Relaxed point defects in Li3Ga2N3 (P63mc)

Each is one defect in a periodic cell, named by the atoms that it adds and removes. Nearby atoms may have rearranged, and its site needn't be the most stable one. Unless it was free, the lattice is the bulk crystal's, which may come from another functional.

Li in place of one N atom (Ga28Li43N41, charge -4), loosely relaxed in r2SCAN:
112
Lattice="6.5741 5.6933 0 8.2176 -2.8467 0 3.287 0 -16.482" pbc="T T T"
Ga 8.271 -0.918 -15.89
Ga 6.582 1.914 -15.912
Ga 13.122 1.953 -15.885
Ga 16.417 2.033 -15.919
Ga 11.505 4.867 -15.925
Ga 11.533 -0.859 -15.834
Ga 9.823 1.877 -15.844
Li 6.588 0.02 -14.364
Li 8.202 2.927 -14.377
Li 11.491 2.925 -14.373
Li 9.873 0.029 -14.291
Li 3.282 0.057 -14.346
Li 13.168 0.058 -14.338
Li 14.784 2.883 -14.338
N 8.233 -0.913 -13.924
N 11.52 -0.864 -13.86
N 6.581 1.934 -13.949
N 16.414 1.942 -13.906
N 9.85 1.951 -13.919
N 13.131 1.954 -13.925
N 11.518 4.791 -13.914
Li 4.938 0.992 -13.35
Li 9.869 -1.863 -13.308
Li 8.209 0.998 -13.348
Li 11.509 1.02 -13.318
Li 14.789 0.989 -13.325
Li 9.854 3.847 -13.341
Li 13.147 3.837 -13.328
Li 8.214 -0.918 -11.999
Li 11.526 -0.905 -11.962
Li 6.574 1.921 -12.006
Li 9.854 1.931 -11.989
Li 13.154 1.932 -11.995
Li 8.227 4.779 -11.976
Li 11.501 4.787 -11.984
N 9.869 -1.89 -10.919
N 4.93 0.964 -10.91
N 8.214 0.961 -10.918
N 11.498 0.964 -10.901
N 14.786 0.959 -10.924
N 9.864 3.812 -10.914
N 13.152 3.812 -10.919
Ga 3.291 0.018 -10.163
Ga 6.573 0.015 -10.173
Ga 9.855 0.007 -10.177
Ga 13.153 0.018 -10.168
Ga 8.214 2.866 -10.18
Ga 11.514 2.863 -10.175
Ga 14.794 2.864 -10.179
N 8.211 2.848 -8.252
N 3.291 -0.012 -8.233
N 6.571 -0.009 -8.24
N 9.845 -0.029 -8.249
N 4.929 2.826 -8.237
N 11.524 2.829 -8.248
N 14.793 2.83 -8.25
Ga 9.852 -1.939 -7.561
Ga 4.93 0.929 -7.562
Ga 8.212 0.946 -7.597
Ga 11.49 0.917 -7.6
Ga 6.559 3.79 -7.563
Ga 9.877 3.771 -7.598
Ga 13.169 3.78 -7.566
Li 3.298 -0.041 -5.991
Li 6.586 0.001 -5.991
Li 9.844 -0.046 -6.037
Li 4.905 2.816 -5.99
Li 8.207 2.847 -6.036
Li 11.536 2.812 -6.042
Li 14.794 2.814 -5.956
N 11.472 0.902 -5.703
N 8.213 0.956 -5.698
N 6.565 3.783 -5.652
N 9.901 3.756 -5.701
N 13.171 3.769 -5.652
N 9.851 -1.942 -5.647
N 4.929 0.921 -5.642
Li 9.854 1.875 -5.073
Li 5.012 -1.007 -4.954
Li 8.225 -0.929 -4.958
Li 3.224 1.815 -4.919
Li 13.091 1.83 -4.944
Li 6.553 1.954 -4.913
Li 8.281 4.668 -4.94
Li 11.35 0.882 -3.75
Li 4.932 0.856 -3.675
Li 8.223 1.006 -3.746
Li 10.027 3.704 -3.737
Li 6.8 -2.057 -3.504
Li 9.638 -2.087 -3.484
Li 6.572 4.026 -3.495
N 8.208 -0.722 -2.866
N 12.902 1.689 -2.898
N 8.483 4.531 -2.897
N 5.01 -0.989 -2.689
N 3.194 1.769 -2.712
N 9.9 1.825 -2.73
N 6.53 1.933 -2.684
Ga 4.751 2.781 -2.062
Ga 3.266 -0.13 -1.958
Ga 6.633 -0.005 -1.953
Ga 8.36 2.797 -2.049
Ga 11.586 2.771 -1.96
Ga 9.783 -0.061 -1.948
Li 6.546 3.678 -0.878
Ga 8.202 -2.621 -0.819
N 4.903 2.832 -0.069
N 8.178 2.791 -0.068
N 3.391 0.008 -0.014
N 6.564 0.088 -0.002
N 9.946 0.118 -0.011
N 11.391 2.905 -0.021

Li in place of one N atom (Ga28Li43N41, charge +1, atomic moments summing to 0.5 μB), loosely relaxed in r2SCAN:
112
Lattice="6.5741 5.6933 0 8.2176 -2.8467 0 3.287 0 -16.482" pbc="T T T"
Ga 11.49 -0.951 -15.852
Ga 8.216 -0.941 -15.891
Ga 6.542 1.922 -15.894
Ga 9.838 1.909 -15.884
Ga 13.117 1.916 -15.893
Ga 16.399 1.909 -15.895
Ga 11.474 4.755 -15.904
Li 6.552 0.009 -14.545
Li 3.25 -0.034 -14.409
Li 9.862 0.01 -14.353
Li 13.127 0.037 -14.393
Li 11.477 2.875 -14.359
Li 14.759 2.865 -14.351
Li 8.187 2.865 -14.34
N 8.171 -0.914 -13.903
N 6.515 1.86 -13.904
N 9.859 1.909 -13.945
N 13.112 1.887 -13.95
N 16.407 1.926 -13.947
N 11.516 4.811 -13.908
Li 4.796 1.014 -13.318
Li 8.273 1.003 -13.341
Li 14.76 0.982 -13.34
Li 13.116 3.719 -13.318
Li 9.821 3.8 -13.315
Li 9.795 -1.937 -13.244
Li 11.482 1.069 -13.183
Li 6.534 0.044 -12.593
Li 9.804 1.921 -11.951
Li 13.17 1.901 -11.952
Li 8.195 4.733 -11.961
Li 8.341 -0.995 -11.924
Li 6.528 2.116 -11.942
Li 11.305 4.672 -11.941
Li 11.458 -0.915 -11.715
N 4.919 0.949 -10.964
N 8.136 0.959 -10.974
N 13.119 3.844 -10.978
N 9.831 -1.889 -10.915
N 11.478 0.977 -10.92
N 14.767 0.989 -10.923
N 9.817 3.785 -10.93
Ga 3.247 -0.005 -10.164
Ga 9.811 0.046 -10.163
Ga 13.131 0.038 -10.157
Ga 8.183 2.866 -10.159
Ga 11.484 2.862 -10.163
Ga 14.762 2.869 -10.155
Ga 6.532 0.022 -10.126
N 3.258 0.016 -8.253
N 9.821 0.027 -8.253
N 11.48 2.869 -8.25
N 6.543 0.015 -8.23
N 13.12 0.014 -8.25
N 8.186 2.86 -8.249
N 14.754 2.867 -8.245
Ga 9.828 -1.88 -7.607
Ga 4.894 0.964 -7.596
Ga 8.184 0.966 -7.59
Ga 11.473 0.966 -7.607
Ga 6.542 3.812 -7.6
Ga 9.833 3.809 -7.603
Ga 13.115 3.806 -7.59
Li 3.254 0.013 -6.052
Li 6.542 0.014 -6.051
Li 4.899 2.863 -6.052
Li 9.83 0.015 -6.049
Li 8.186 2.864 -6.049
Li 11.472 2.862 -6.043
Li 14.761 2.864 -6.047
N 9.83 -1.882 -5.687
N 4.898 0.965 -5.68
N 8.186 0.965 -5.675
N 11.473 0.964 -5.687
N 6.543 3.812 -5.682
N 9.83 3.81 -5.685
N 13.116 3.809 -5.674
Li 4.899 -0.934 -5.058
Li 8.186 -0.934 -5.056
Li 3.258 1.91 -5.063
Li 6.543 1.913 -5.061
Li 9.829 1.911 -5.06
Li 13.116 1.912 -5.061
Li 8.187 4.759 -5.063
Li 6.541 -1.884 -3.741
Li 9.835 -1.884 -3.747
Li 4.907 0.965 -3.745
Li 8.187 0.966 -3.741
Li 11.475 0.961 -3.747
Li 6.54 3.81 -3.745
Li 9.829 3.809 -3.748
N 4.904 -0.937 -2.686
N 8.191 -0.936 -2.686
N 3.266 1.907 -2.686
N 6.547 1.917 -2.68
N 9.83 1.916 -2.685
N 13.112 1.908 -2.682
N 8.196 4.76 -2.689
Ga 3.262 0.008 -1.963
Ga 6.547 0.009 -1.955
Ga 9.835 0.009 -1.963
Ga 8.188 2.862 -1.957
Ga 11.472 2.859 -1.957
Ga 14.763 2.851 -1.966
Ga 4.9 2.855 -1.949
N 3.266 0.011 -0.026
N 6.537 0.017 -0.029
N 9.861 0.027 -0.039
N 14.764 2.816 -0.044
N 4.894 2.853 -0.008
N 8.19 2.862 -0.017
N 11.477 2.862 -0.017

Li in place of one N atom (Ga28Li43N41, charge +3, atomic moments summing to 0.4 μB), loosely relaxed in r2SCAN:
112
Lattice="6.5741 5.6933 0 8.2176 -2.8467 0 3.287 0 -16.482" pbc="T T T"
N 6.583 -0.015 -16.471
N 11.506 2.817 -16.457
N 9.859 0.023 -16.446
N 13.146 0.009 -16.446
Ga 9.753 1.979 -15.891
Ga 13.247 1.965 -15.904
Ga 8.214 -0.967 -15.833
Ga 6.586 1.867 -15.827
Ga 16.424 1.888 -15.823
Ga 11.522 4.746 -15.841
Li 11.5 0.861 -15.073
Li 3.288 0.089 -14.382
Li 9.794 -0.087 -14.307
Li 13.222 -0.082 -14.315
Li 6.59 -0.025 -14.3
Li 14.767 2.814 -14.269
Li 11.5 2.919 -14.312
Li 8.228 2.833 -14.214
N 9.928 1.818 -13.951
N 13.07 1.812 -13.958
N 8.221 -1 -13.891
N 6.583 1.87 -13.885
N 16.449 1.917 -13.896
N 11.486 4.793 -13.905
Li 9.876 3.843 -13.261
Li 8.218 0.905 -13.24
Li 14.783 0.933 -13.239
Li 13.129 3.79 -13.212
Li 9.682 -2.029 -13.046
Li 5.124 0.832 -13.047
Li 11.501 1.199 -12.931
Li 8.163 -0.914 -11.89
Li 6.641 1.938 -11.889
Li 9.748 1.93 -11.896
Li 13.255 1.91 -11.884
Li 8.242 4.654 -11.891
Li 11.474 4.673 -11.89
Li 11.503 -0.961 -11.731
N 9.862 -1.902 -10.928
N 4.925 0.941 -10.929
N 8.21 0.947 -10.915
N 11.507 0.94 -10.916
N 6.588 3.79 -10.916
N 9.858 3.776 -10.916
N 13.148 3.783 -10.93
Ga 3.285 -0.025 -10.133
Ga 6.562 -0.004 -10.145
Ga 9.844 0.009 -10.132
Ga 13.169 0.003 -10.135
Ga 8.22 2.842 -10.11
Ga 11.509 2.833 -10.143
Ga 14.803 2.851 -10.139
N 3.284 -0.008 -8.233
N 6.571 -0.005 -8.24
N 9.86 -0.004 -8.232
N 4.934 2.843 -8.238
N 8.223 2.838 -8.219
N 11.511 2.843 -8.239
N 14.797 2.841 -8.236
Ga 9.861 -1.905 -7.597
Ga 4.924 0.943 -7.602
Ga 8.212 0.936 -7.596
Ga 11.508 0.947 -7.604
Ga 6.575 3.784 -7.597
Ga 9.869 3.785 -7.589
Ga 13.15 3.786 -7.602
Li 3.283 -0.011 -6.051
Li 6.551 -0.006 -6.062
Li 9.877 0.006 -6.062
Li 4.929 2.842 -6.063
Li 8.221 2.837 -6.056
Li 11.512 2.84 -6.051
Li 14.795 2.817 -6.057
N 9.858 -1.904 -5.668
N 4.921 0.943 -5.682
N 8.214 0.934 -5.666
N 11.509 0.946 -5.684
N 6.577 3.778 -5.679
N 9.864 3.786 -5.669
N 13.155 3.79 -5.671
Li 8.22 -0.958 -5.22
Li 4.927 -0.958 -5.076
Li 3.281 1.896 -5.099
Li 6.567 1.873 -5.111
Li 9.863 1.891 -5.086
Li 13.16 1.889 -5.076
Li 8.217 4.73 -5.074
Li 6.574 -1.897 -3.753
Li 4.887 0.955 -3.78
Li 11.529 0.963 -3.787
Li 6.583 3.712 -3.787
Li 9.852 3.789 -3.754
Li 9.886 -1.91 -3.746
Li 8.213 0.96 -3.744
N 4.921 -0.943 -2.659
N 3.289 1.885 -2.658
N 13.138 1.875 -2.691
N 8.233 4.705 -2.662
N 6.563 1.904 -2.638
N 9.879 1.899 -2.64
N 8.214 -0.969 -2.323
Ga 9.969 0.049 -1.951
Ga 6.463 0.056 -1.95
Ga 14.79 2.674 -1.99
Ga 4.909 2.844 -1.955
Ga 11.525 2.853 -1.959
Ga 3.276 -0.018 -1.928
Ga 8.226 2.823 -1.923
Ga 8.214 -1.028 -0.177
N 4.88 2.862 -0.008
N 11.545 2.859 -0.015
N 6.571 5.61 -0.022

Li in place of one N atom (Ga28Li43N41, charge -1, atomic moments summing to 0.7 μB), relaxed in r2SCAN:
112
Lattice="6.5741 5.6933 0 8.2176 -2.8467 0 3.287 0 -16.482" pbc="T T T"
N 8.224 2.944 -16.471
Ga 8.132 -0.934 -15.872
Ga 13.155 1.823 -15.861
Ga 11.311 4.559 -15.884
Ga 11.144 -1.105 -15.759
Ga 9.822 1.912 -15.85
Ga 6.635 1.97 -15.838
Ga 16.545 2.095 -15.789
Li 13.053 -0.056 -14.366
Li 6.472 -0.004 -14.383
Li 11.492 2.792 -14.283
Li 14.761 2.841 -14.322
Li 8.204 2.906 -14.307
Li 3.275 0.021 -14.162
Li 9.779 0.042 -14.234
N 8.146 -0.938 -13.933
N 6.539 1.905 -13.926
N 9.822 1.913 -13.905
N 13.129 1.867 -13.924
N 11.468 4.708 -13.922
N 11.428 -0.916 -13.825
N 16.399 1.911 -13.846
Li 9.792 -1.883 -13.253
Li 11.48 0.946 -13.268
Li 14.743 0.94 -13.317
Li 4.912 0.967 -13.253
Li 8.143 0.966 -13.329
Li 9.833 3.782 -13.272
Li 13.121 3.787 -13.334
Li 8.158 -0.931 -11.981
Li 6.566 1.917 -11.971
Li 9.821 1.882 -11.97
Li 13.142 1.892 -11.981
Li 11.491 4.722 -11.968
Li 11.463 -0.945 -11.926
Li 8.189 4.743 -11.943
N 9.837 -1.899 -10.898
N 4.915 0.944 -10.915
N 8.195 0.948 -10.907
N 11.486 0.947 -10.898
N 6.554 3.792 -10.903
N 9.848 3.79 -10.903
N 13.13 3.793 -10.911
Ga 3.274 -0.002 -10.165
Ga 6.555 0.001 -10.164
Ga 9.84 -0.002 -10.161
Ga 13.135 0.002 -10.164
Ga 11.496 2.841 -10.165
Ga 8.202 2.85 -10.164
Ga 14.774 2.853 -10.164
N 3.287 -0.004 -8.243
N 6.57 -0.008 -8.241
N 9.856 -0.008 -8.239
N 4.927 2.835 -8.241
N 8.214 2.846 -8.246
N 11.513 2.837 -8.244
N 14.789 2.841 -8.242
Ga 9.858 -1.914 -7.581
Ga 4.928 0.937 -7.583
Ga 8.213 0.946 -7.596
Ga 11.502 0.936 -7.59
Ga 6.566 3.79 -7.588
Ga 9.87 3.784 -7.599
Ga 13.154 3.784 -7.58
Li 3.295 -0.018 -6.026
Li 6.58 -0.012 -6.032
Li 9.862 -0.019 -6.042
Li 4.922 2.834 -6.029
Li 8.224 2.847 -6.05
Li 11.522 2.833 -6.041
Li 14.802 2.833 -6.012
N 9.863 -1.915 -5.665
N 4.934 0.936 -5.666
N 11.505 0.932 -5.673
N 8.218 0.951 -5.69
N 6.575 3.784 -5.676
N 9.885 3.774 -5.696
N 13.162 3.783 -5.661
Li 9.869 1.874 -5.057
Li 4.958 -0.969 -5.004
Li 8.229 -0.934 -5.01
Li 3.271 1.866 -4.991
Li 6.573 1.896 -5.042
Li 13.15 1.883 -5.005
Li 8.258 4.712 -5.005
Li 9.924 3.721 -3.756
Li 9.777 -1.963 -3.664
Li 6.666 -1.916 -3.667
Li 11.511 0.93 -3.721
Li 4.965 0.95 -3.711
Li 8.198 0.992 -3.747
Li 6.607 3.784 -3.725
N 8.361 4.622 -2.861
N 8.224 -0.826 -2.777
N 4.98 -0.975 -2.69
N 13.136 1.847 -2.705
N 3.29 1.871 -2.683
N 6.568 1.91 -2.692
N 9.907 1.89 -2.705
Ga 3.323 -0.081 -2.006
Ga 9.835 0.038 -1.989
Ga 8.25 2.833 -1.964
Ga 6.612 0.002 -1.934
Ga 4.922 2.826 -1.92
Ga 11.537 2.825 -1.927
Ga 14.799 2.611 -1.762
Li 1.517 0.934 -0.486
N 9.853 -0.056 -0.026
N 3.2 0.021 -0.042
N 6.43 0.081 -0.008
N 8.243 2.693 -0.028
N 11.488 2.842 0

Li in place of one Ga atom (Ga27Li43N42, charge -2), loosely relaxed in r2SCAN:
112
Lattice="6.5741 5.6933 0 8.2176 -2.8467 0 3.287 0 -16.482" pbc="T T T"
N 13.146 -0.001 -16.479
N 11.506 2.841 -16.479
N 14.788 2.841 -16.479
Ga 11.511 -0.957 -15.813
Ga 8.208 -0.949 -15.827
Ga 6.578 1.903 -15.827
Ga 9.864 1.889 -15.827
Ga 13.148 1.897 -15.811
Ga 16.438 1.906 -15.812
Ga 11.496 4.741 -15.813
Li 6.559 0.003 -14.264
Li 9.863 -0.014 -14.263
Li 8.226 2.856 -14.262
Li 3.286 0 -14.223
Li 13.159 0 -14.239
Li 11.5 2.834 -14.24
Li 14.783 2.855 -14.238
N 11.508 -0.958 -13.9
N 8.197 -0.942 -13.922
N 6.589 1.909 -13.922
N 9.863 1.878 -13.921
N 13.147 1.897 -13.894
N 16.439 1.906 -13.9
N 11.494 4.743 -13.901
Li 8.217 0.95 -13.266
Li 9.829 -1.876 -13.206
Li 11.509 0.907 -13.199
Li 4.962 0.965 -13.205
Li 14.826 0.974 -13.199
Li 9.859 3.761 -13.207
Li 13.109 3.813 -13.2
Li 11.507 -1.105 -11.858
Li 8.177 -0.921 -11.944
Li 6.615 1.917 -11.946
Li 9.857 1.856 -11.945
Li 13.148 1.896 -11.915
Li 8.349 4.828 -11.857
Li 11.371 4.816 -11.858
N 9.747 -1.832 -11.02
N 5.04 1.015 -11.018
N 9.863 3.676 -11.016
N 11.524 0.919 -10.925
N 8.215 0.953 -10.93
N 14.812 0.979 -10.927
N 13.111 3.799 -10.927
Ga 6.534 0.039 -10.217
Ga 9.852 -0.043 -10.219
Ga 13.172 -0.04 -10.216
Ga 8.266 2.869 -10.219
Ga 11.455 2.855 -10.215
Ga 14.817 2.895 -10.215
Li 3.289 0.007 -10.108
N 6.572 0.006 -8.264
N 9.863 0.005 -8.265
N 4.937 2.849 -8.264
N 11.502 2.848 -8.263
N 8.222 2.851 -8.263
N 14.795 2.858 -8.263
N 3.288 0.005 -8.168
Ga 8.216 0.95 -7.651
Ga 11.507 0.948 -7.653
Ga 6.576 3.8 -7.654
Ga 13.147 3.797 -7.652
Ga 9.898 -1.915 -7.646
Ga 4.893 0.93 -7.645
Ga 9.862 3.841 -7.646
Li 3.287 0.003 -6.088
Li 6.568 0.007 -6.102
Li 9.86 -0.004 -6.102
Li 4.936 2.841 -6.106
Li 11.495 2.849 -6.105
Li 8.224 2.852 -6.102
Li 14.796 2.858 -6.104
N 9.85 -1.888 -5.674
N 11.507 0.947 -5.702
N 4.941 0.957 -5.673
N 8.218 0.951 -5.699
N 6.577 3.802 -5.702
N 9.86 3.785 -5.675
N 13.144 3.798 -5.701
Li 4.926 -0.947 -5.089
Li 8.213 -0.946 -5.094
Li 3.289 1.895 -5.09
Li 6.578 1.902 -5.094
Li 9.862 1.894 -5.095
Li 13.148 1.899 -5.108
Li 8.22 4.749 -5.089
Li 6.57 -1.9 -3.758
Li 11.507 0.949 -3.757
Li 8.218 0.951 -3.755
Li 6.576 3.801 -3.758
Li 9.857 -1.891 -3.748
Li 4.934 0.951 -3.746
Li 9.86 3.793 -3.747
N 4.931 -0.951 -2.664
N 8.218 -0.947 -2.67
N 3.289 1.901 -2.665
N 6.577 1.898 -2.667
N 9.861 1.896 -2.669
N 13.149 1.901 -2.674
N 8.216 4.743 -2.668
Ga 3.282 -0.004 -1.923
Ga 6.575 -0.007 -1.921
Ga 9.86 -0.002 -1.92
Ga 4.932 2.847 -1.922
Ga 8.217 2.842 -1.92
Ga 11.503 2.84 -1.921
Ga 14.79 2.843 -1.922
N 3.279 -0.001 -0.002
N 6.574 -0.011 0
N 4.935 2.847 -0.001
N 6.572 5.689 -0.002

Ga in place of one N atom (Ga29Li42N41, charge +2), loosely relaxed in r2SCAN:
112
Lattice="6.5741 5.6933 0 8.2176 -2.8467 0 3.287 0 -16.482" pbc="T T T"
Ga 11.518 -0.902 -15.958
Ga 6.644 1.835 -15.953
Ga 9.875 1.869 -15.994
Ga 13.152 1.875 -16
Ga 8.164 -1.023 -15.946
Ga 16.438 1.888 -15.896
Ga 11.488 4.763 -15.912
Li 9.68 -0.047 -14.575
Li 13.365 -0.012 -14.585
Li 11.505 2.855 -14.55
Li 3.278 0.019 -14.411
Li 6.551 -0.03 -14.35
Li 8.267 2.808 -14.363
Li 14.772 2.789 -14.342
N 8.207 -1.011 -13.975
N 6.609 1.861 -13.976
N 9.977 1.794 -13.943
N 13.043 1.807 -13.948
N 16.437 1.909 -13.939
N 11.473 4.715 -13.909
Ga 11.517 0.461 -13.469
Li 8.196 0.876 -13.313
Li 14.835 0.886 -13.286
Li 9.796 3.841 -13.288
Li 13.196 3.805 -13.293
Li 9.794 -1.905 -13.176
Li 4.962 1.011 -13.219
Li 11.48 2.749 -12.5
Li 8.208 -0.951 -11.93
Li 4.919 -0.799 -11.915
Li 9.746 1.651 -11.908
Li 13.259 1.67 -11.907
Li 6.596 1.879 -11.934
Li 8.207 4.722 -11.929
Li 11.496 -0.931 -11.588
N 9.893 3.746 -10.973
N 13.112 3.749 -10.976
N 9.85 -1.924 -10.905
N 4.922 0.937 -10.895
N 8.199 0.904 -10.92
N 6.595 3.755 -10.926
N 11.502 0.994 -10.738
Ga 8.232 2.819 -10.153
Ga 14.782 2.825 -10.153
Ga 3.275 -0.056 -10.122
Ga 6.566 -0.023 -10.142
Ga 9.83 -0.013 -10.08
Ga 13.181 -0.011 -10.087
Ga 11.51 2.844 -10.057
N 3.28 -0.028 -8.228
N 6.576 -0.023 -8.241
N 9.849 -0.019 -8.199
N 4.943 2.823 -8.203
N 8.226 2.832 -8.248
N 14.781 2.83 -8.246
N 11.507 2.854 -8.18
Ga 9.852 -1.924 -7.584
Ga 4.93 0.916 -7.584
Ga 8.205 0.937 -7.58
Ga 11.504 0.931 -7.584
Ga 6.583 3.78 -7.585
Ga 9.852 3.776 -7.564
Ga 13.158 3.785 -7.568
Li 9.856 -0.018 -6.05
Li 4.934 2.825 -6.055
Li 3.286 -0.019 -6.029
Li 6.572 -0.017 -6.02
Li 8.216 2.828 -6.016
Li 11.504 2.834 -6.047
Li 14.793 2.829 -6.023
N 9.86 -1.919 -5.673
N 4.929 0.926 -5.674
N 8.212 0.935 -5.67
N 11.505 0.929 -5.673
N 6.577 3.78 -5.675
N 9.855 3.777 -5.66
N 13.155 3.781 -5.66
Li 8.222 -0.963 -5.052
Li 3.285 1.881 -5.069
Li 6.567 1.885 -5.057
Li 9.866 1.875 -5.056
Li 13.145 1.877 -5.071
Li 8.219 4.725 -5.053
Li 4.93 -0.973 -5.045
Li 6.583 -1.925 -3.756
Li 9.859 -1.925 -3.759
Li 4.918 0.943 -3.763
Li 8.216 0.941 -3.756
Li 11.522 0.928 -3.765
Li 6.567 3.792 -3.759
Li 9.865 3.774 -3.757
N 4.923 -0.979 -2.702
N 8.222 -0.962 -2.689
N 3.309 1.872 -2.697
N 6.58 1.892 -2.694
N 9.861 1.889 -2.7
N 13.148 1.881 -2.687
N 8.216 4.732 -2.693
Ga 3.284 -0.029 -1.992
Ga 6.556 -0.02 -2.011
Ga 9.883 -0.019 -2.015
Ga 4.939 2.833 -1.983
Ga 8.219 2.838 -1.998
Ga 11.507 2.817 -1.993
Ga 14.791 2.829 -1.979
N 6.502 -0.008 -0.092
N 9.944 -0.003 -0.098
N 3.272 -0.043 -0.047
N 4.965 2.829 -0.027
N 8.224 2.837 -0.045
N 11.499 2.798 -0.041
N 6.566 5.673 -0.042

Ga in place of one N atom (Ga29Li42N41, charge +4), loosely relaxed in r2SCAN:
112
Lattice="6.5741 5.6933 0 8.2176 -2.8467 0 3.287 0 -16.482" pbc="T T T"
N 8.253 2.817 -16.465
N 14.772 2.793 -16.477
Ga 8.168 -1.016 -15.891
Ga 6.641 1.842 -15.889
Ga 9.873 1.869 -15.921
Ga 13.138 1.873 -15.93
Ga 16.422 1.873 -15.851
Ga 11.504 4.764 -15.872
Li 9.825 -0.132 -14.524
Li 13.228 -0.086 -14.523
Li 11.504 2.879 -14.516
Li 3.27 0.113 -14.418
Li 6.57 -0.019 -14.331
Li 8.255 2.822 -14.289
Li 14.764 2.796 -14.322
N 8.237 -1 -13.95
N 9.979 1.827 -13.872
N 13.035 1.832 -13.877
N 6.591 1.87 -13.944
N 16.426 1.923 -13.917
N 11.481 4.738 -13.883
Li 8.237 0.866 -13.328
Li 14.79 0.889 -13.286
Li 13.211 3.844 -13.282
Li 9.793 3.919 -13.306
Ga 11.511 0.671 -13.25
Li 9.711 -1.976 -13.101
Li 5.053 0.948 -13.144
Li 11.464 2.932 -12.499
Li 8.174 -0.929 -11.919
Li 4.918 -0.774 -11.876
Li 9.642 1.846 -11.879
Li 6.665 1.892 -11.937
Li 13.353 1.854 -11.872
Li 8.199 4.674 -11.914
Li 11.492 -1.092 -11.673
N 11.506 0.953 -11.051
N 9.891 3.746 -10.98
N 13.117 3.755 -10.991
N 9.852 -1.934 -10.933
N 4.926 0.936 -10.925
N 8.198 0.914 -10.925
N 6.604 3.763 -10.929
Ga 13.201 -0.031 -10.157
Ga 3.271 -0.07 -10.111
Ga 6.57 -0.017 -10.14
Ga 9.818 -0.032 -10.147
Ga 8.213 2.822 -10.117
Ga 11.514 2.85 -10.108
Ga 14.807 2.834 -10.136
N 9.87 -0.019 -8.26
N 4.927 2.828 -8.27
N 3.281 -0.037 -8.235
N 6.573 -0.031 -8.25
N 8.226 2.82 -8.236
N 11.509 2.819 -8.239
N 14.79 2.828 -8.247
Ga 9.86 -1.921 -7.599
Ga 4.925 0.923 -7.61
Ga 8.216 0.917 -7.599
Ga 11.51 0.918 -7.601
Ga 6.574 3.767 -7.606
Ga 9.86 3.763 -7.579
Ga 13.153 3.77 -7.592
Li 3.283 -0.029 -6.053
Li 6.555 -0.022 -6.062
Li 9.872 -0.014 -6.054
Li 4.932 2.819 -6.063
Li 8.219 2.815 -6.052
Li 11.506 2.822 -6.051
Li 14.8 2.805 -6.059
N 9.857 -1.92 -5.68
N 4.922 0.927 -5.699
N 8.217 0.915 -5.68
N 11.512 0.925 -5.692
N 6.575 3.761 -5.696
N 9.862 3.766 -5.673
N 13.152 3.771 -5.674
Li 8.214 -0.977 -5.194
Li 4.927 -0.971 -5.079
Li 3.279 1.879 -5.109
Li 6.57 1.859 -5.111
Li 9.866 1.869 -5.079
Li 13.162 1.87 -5.113
Li 8.216 4.709 -5.082
Li 6.546 -1.948 -3.757
Li 9.88 -1.941 -3.758
Li 11.565 0.947 -3.793
Li 4.881 0.962 -3.796
Li 8.213 0.95 -3.755
Li 6.571 3.72 -3.794
Li 9.867 3.766 -3.764
N 4.909 -0.979 -2.669
N 3.314 1.871 -2.668
N 6.572 1.888 -2.663
N 9.872 1.886 -2.666
N 13.139 1.861 -2.659
N 8.219 4.701 -2.669
N 8.218 -0.97 -2.345
Ga 3.272 -0.034 -1.959
Ga 6.455 0.031 -2.001
Ga 9.98 0.032 -1.999
Ga 14.788 2.693 -1.983
Ga 8.224 2.817 -1.959
Ga 4.94 2.822 -1.944
Ga 11.504 2.818 -1.949
Ga 8.226 -0.961 -0.184
N 3.277 -0.035 -0.014
N 6.535 -0.019 -0.021
N 9.908 -0.012 -0.019
N 8.217 2.829 0
N 6.564 5.654 -0.001
